Relaxed structures from a DFT study of these cases:
- a 2-atom Ag cluster on bare Si(100), with buckled dimers (p(2×2))
- a single Ag adatom on bare Si(100), with buckled dimers (p(2×2))
- a 3-atom Ag cluster on bare Si(100), with buckled dimers (p(2×2))
- a 4-atom Ag cluster on bare Si(100), with buckled dimers (p(2×2))
- a 5-atom Ag cluster on bare Si(100), with buckled dimers (p(2×2))
- a 6-atom Ag cluster on bare Si(100), with buckled dimers (p(2×2))

They can include metastable forms and reference structures, such as a clean host or a free molecule. Learned potentials proposed many of the starting structures, and made any amorphous part.

A slab (Ag6H16Si56), relaxed in rev-vdW-DF2 with the first 32 atoms held:
78
Lattice="10.8715 0 0 0 10.8715 0 0 0 27.7" pbc="T T F"
H 0.814 0.798 2.007
H 6.227 0.815 2
H 1.92 1.904 2.007
H 7.338 1.927 2
H 3.515 3.532 2.007
H 8.969 3.509 2
H 4.622 4.638 2.007
H 10.08 4.621 2
H 6.25 6.233 2.007
H 0.791 6.251 2
H 7.356 7.34 2.007
H 1.903 7.362 2
H 3.533 8.945 2
H 8.951 8.968 2.007
H 4.644 10.056 2
H 10.057 10.074 2.007
Si 0 0 2.928
Si 5.436 0 2.928
Si 2.718 2.718 2.928
Si 8.154 2.718 2.928
Si 0 5.436 2.928
Si 5.436 5.436 2.928
Si 2.718 8.154 2.928
Si 8.154 8.154 2.928
Si 4.077 1.359 4.287
Si 9.513 1.359 4.287
Si 1.359 4.077 4.287
Si 6.795 4.077 4.287
Si 4.077 6.795 4.287
Si 9.513 6.795 4.287
Si 1.359 9.513 4.287
Si 6.795 9.513 4.287
Si 8.125 0.026 5.639
Si 5.464 2.686 5.638
Si 2.7 5.464 5.635
Si 0.032 8.133 5.635
Si 10.832 2.748 5.665
Si 8.178 5.402 5.667
Si 5.428 8.166 5.671
Si 2.727 10.866 5.67
Si 4.087 4.081 6.9
Si 9.515 9.517 6.9
Si 1.332 1.378 6.97
Si 6.811 6.772 6.975
Si 6.8 1.363 7.089
Si 9.487 4.055 7.147
Si 1.364 6.797 7.071
Si 4.094 9.531 7.1
Si 2.708 2.769 8.246
Si 10.806 0.026 8.273
Si 5.465 5.369 8.279
Si 8.21 8.141 8.253
Si 5.462 0.028 8.51
Si 0.009 5.447 8.486
Si 2.721 8.158 8.464
Si 8.112 2.678 8.583
Si 4.074 1.567 9.708
Si 4.114 6.667 9.674
Si 7.006 9.516 9.708
Si 1.234 9.556 9.672
Si 1.494 4.134 9.78
Si 9.569 6.927 9.787
Si 9.452 1.166 9.888
Si 6.604 4.019 9.889
Si 0.591 2.131 10.553
Si 7.576 6.019 10.579
Si 2.239 0.535 10.793
Si 5.98 7.668 10.77
Si 3.167 5.106 11.197
Si 10.549 8.605 11.194
Si 4.853 3.193 11.324
Si 8.634 10.289 11.331
Ag 1.407 6.834 12.078
Ag 4.207 0.991 12.471
Ag 4.133 7.454 12.453
Ag 2.003 9.557 12.471
Ag 6.424 9.632 12.462
Ag 4.229 9.66 14.088
